Relaxed crystal structures

SrNbO2 (Immm), relaxed in r2SCAN:
{"group": "Immm", "cell": {"a": 3.061, "b": 7.071, "c": 11.062}, "sites": [["Sr", "4i", 0, 0, 0.2283], ["Nb", "4g", 0, 0.3213, 0], ["O", "8l", 0, 0.2649, 0.3783]]}

SrNbO2 (P4/mmm), relaxed in r2SCAN:
{"group": "P4/mmm", "cell": {"a": 4.148, "c": 6.782}, "sites": [["Sr", "1c", 0.5, 0.5, 0], ["Sr", "1d", 0.5, 0.5, 0.5], ["Nb", "2g", 0, 0, 0.1872], ["O", "4i", 0, 0.5, 0.2483]]}

SrNbO2 (I4/mmm), relaxed in r2SCAN:
{"group": "I4/mmm", "cell": {"a": 4.009, "c": 31.282}, "sites": [["Nb", "4c", 0, 0.5, 0], ["Nb", "4e", 0, 0, 0.0678], ["O", "8g", 0, 0.5, 0.0701], ["O", "4e", 0, 0, 0.1351], ["Sr", "4e", 0, 0, 0.3706], ["Sr", "4e", 0, 0, 0.2113], ["O", "4e", 0, 0, 0.2907]]}

SrNbO2 (R-3), relaxed in r2SCAN:
{"group": "R-3", "cell": {"a": 12.183, "c": 8.47}, "sites": [["Nb", "18f", 0.1474, 0.0501, 0.1352], ["Sr", "18f", 0.2625, 0.3732, 0.1557], ["O", "18f", 0.2713, 0.2178, -0.0163], ["O", "18f", 0.1151, 0.1715, 0.2925]]}

SrNbO2 (I4/mmm), relaxed in r2SCAN:
{"group": "I4/mmm", "cell": {"a": 3.988, "c": 152.91}, "sites": [["Nb", "4c", 0, 0.5, 0], ["Nb", "4e", 0, 0, 0.0157], ["Nb", "4e", 0, 0, 0.4845], ["Nb", "8g", 0, 0.5, 0.0316], ["Nb", "4e", 0, 0, 0.0453], ["O", "8g", 0, 0.5, 0.046], ["O", "4e", 0, 0, 0.0595], ["Sr", "4e", 0, 0, 0.4424], ["Nb", "4e", 0, 0, 0.4127], ["O", "8g", 0, 0.5, 0.0875], ["O", "4e", 0, 0, 0.426], ["O", "4e", 0, 0, 0.399], ["Sr", "4e", 0, 0, 0.0748], ["Sr", "4e", 0, 0, 0.0996], ["Nb", "4e", 0, 0, 0.1291], ["O", "8g", 0, 0.5, 0.1291], ["O", "4e", 0, 0, 0.1155], ["O", "4e", 0, 0, 0.1428], ["Sr", "4e", 0, 0, 0.3832], ["Sr", "4e", 0, 0, 0.3585], ["Nb", "4e", 0, 0, 0.329], ["O", "8g", 0, 0.5, 0.171], ["O", "4e", 0, 0, 0.3427], ["O", "4e", 0, 0, 0.3154], ["Sr", "4e", 0, 0, 0.1586], ["Sr", "4e", 0, 0, 0.1833], ["Nb", "4e", 0, 0, 0.2127], ["O", "8g", 0, 0.5, 0.2128], ["O", "4e", 0, 0, 0.1991], ["O", "4e", 0, 0, 0.2264], ["Sr", "4e", 0, 0, 0.2995], ["Sr", "4e", 0, 0, 0.2747], ["Sr", "4e", 0, 0, 0.2421], ["O", "4e", 0, 0, 0.2583]]}

SrNbO2 (I4/mmm), relaxed in r2SCAN:
{"group": "I4/mmm", "cell": {"a": 3.983, "c": 152.794}, "sites": [["Nb", "2a", 0, 0, 0], ["Nb", "2b", 0, 0, 0.5], ["Nb", "8g", 0, 0.5, 0.0157], ["Nb", "4e", 0, 0, 0.0341], ["Nb", "4e", 0, 0, 0.4708], ["O", "4e", 0, 0, 0.0479], ["Sr", "4e", 0, 0, 0.4506], ["Nb", "4e", 0, 0, 0.0615], ["O", "8g", 0, 0.5, 0.0616], ["O", "4e", 0, 0, 0.0752], ["Sr", "4e", 0, 0, 0.4262], ["Nb", "4e", 0, 0, 0.3966], ["O", "8g", 0, 0.5, 0.1034], ["O", "4e", 0, 0, 0.4103], ["O", "4e", 0, 0, 0.3829], ["Sr", "4e", 0, 0, 0.091], ["Sr", "4e", 0, 0, 0.1157], ["Nb", "4e", 0, 0, 0.1453], ["O", "8g", 0, 0.5, 0.1453], ["O", "4e", 0, 0, 0.1316], ["O", "4e", 0, 0, 0.159], ["Sr", "4e", 0, 0, 0.3671], ["Sr", "4e", 0, 0, 0.3424], ["Nb", "4e", 0, 0, 0.3128], ["O", "8g", 0, 0.5, 0.1872], ["O", "4e", 0, 0, 0.3265], ["O", "4e", 0, 0, 0.2991], ["Sr", "4e", 0, 0, 0.1748], ["Sr", "4e", 0, 0, 0.1995], ["Nb", "4e", 0, 0, 0.2291], ["O", "8g", 0, 0.5, 0.2291], ["O", "4e", 0, 0, 0.2154], ["O", "4e", 0, 0, 0.2427], ["Sr", "4e", 0, 0, 0.2833], ["Sr", "4e", 0, 0, 0.2586]]}

SrNbO2 (P-1), relaxed in r2SCAN:
{"group": "P-1", "cell": {"a": 5.911, "b": 5.91, "c": 20.681, "alpha": 83.99, "beta": 84.05, "gamma": 61.22}, "sites": [["Sr", "2i", 0.0268, 0.0293, 0.3855], ["Sr", "2i", 0.0715, 0.0707, 0.2142], ["Sr", "2i", 0.2629, 0.263, 0.7985], ["Sr", "2i", 0.334, 0.3346, 0.4896], ["Sr", "2i", 0.3786, 0.3747, 0.3213], ["Nb", "2i", 0.1076, 0.1075, 0.0572], ["Nb", "2i", 0.1111, 0.6043, 0.0602], ["Nb", "2i", 0.2976, 0.2979, 0.6454], ["Nb", "2i", 0.3952, 0.3957, 0.9411], ["Nb", "2i", 0.3953, 0.8892, 0.9399], ["O", "2i", 0.0011, 0.3953, 0.5903], ["O", "2i", 0.0502, 0.5894, 0.7034], ["O", "2i", 0.0703, 0.0708, 0.8755], ["O", "2i", 0.0717, 0.5841, 0.876], ["O", "2i", 0.2133, 0.0452, 0.7034], ["O", "2i", 0.4158, 0.9291, 0.124], ["O", "2i", 0.3953, 0.5385, 0.5899], ["O", "2i", 0.407, 0.7869, 0.2971], ["O", "2i", 0.425, 0.4253, 0.1227], ["O", "2i", 0.4677, 0.9948, 0.4103]]}

SrNbO2 (P-1), relaxed in r2SCAN:
{"group": "P-1", "cell": {"a": 5.904, "b": 5.904, "c": 33.61, "alpha": 87.42, "beta": 92.75, "gamma": 118.78}, "sites": [["Nb", "1a", 0, 0, 0], ["Nb", "1c", 0, 0.5, 0], ["Nb", "1d", 0.5, 0, 0], ["Nb", "1e", 0.5, 0.5, 0], ["Nb", "2i", 0.7583, 0.2426, 0.0713], ["Nb", "2i", 0.2599, 0.2452, 0.0726], ["Nb", "2i", 0.7558, 0.741, 0.0726], ["Nb", "2i", 0.2608, 0.7402, 0.0725], ["Nb", "2i", 0.1243, 0.8768, 0.2563], ["Nb", "2i", 0.818, 0.1828, 0.4094], ["Sr", "2i", 0.1113, 0.892, 0.1619], ["Sr", "2i", 0.776, 0.2276, 0.1692], ["Sr", "2i", 0.456, 0.5499, 0.2298], ["Sr", "2i", 0.7923, 0.2065, 0.271], ["Sr", "2i", 0.4711, 0.5299, 0.3322], ["Sr", "2i", 0.1499, 0.8538, 0.3933], ["Sr", "2i", 0.486, 0.5107, 0.4328], ["Sr", "2i", 0.1664, 0.833, 0.4941], ["O", "2i", 0.4337, 0.568, 0.1103], ["O", "2i", 0.4401, 0.071, 0.1112], ["O", "2i", 0.9299, 0.0723, 0.1114], ["O", "2i", 0.9301, 0.5616, 0.1112], ["O", "2i", 0.4259, 0.1199, 0.2159], ["O", "2i", 0.8798, 0.9539, 0.2162], ["O", "2i", 0.048, 0.5747, 0.2163], ["O", "2i", 0.8198, 0.6336, 0.2839], ["O", "2i", 0.3766, 0.8021, 0.2832], ["O", "2i", 0.2029, 0.1886, 0.2833], ["O", "2i", 0.1209, 0.4284, 0.3809], ["O", "2i", 0.5641, 0.2543, 0.3814], ["O", "2i", 0.743, 0.8729, 0.3814], ["O", "2i", 0.5227, 0.9354, 0.4492], ["O", "2i", 0.0685, 0.1156, 0.4487], ["O", "2i", 0.8846, 0.48, 0.4488]]}
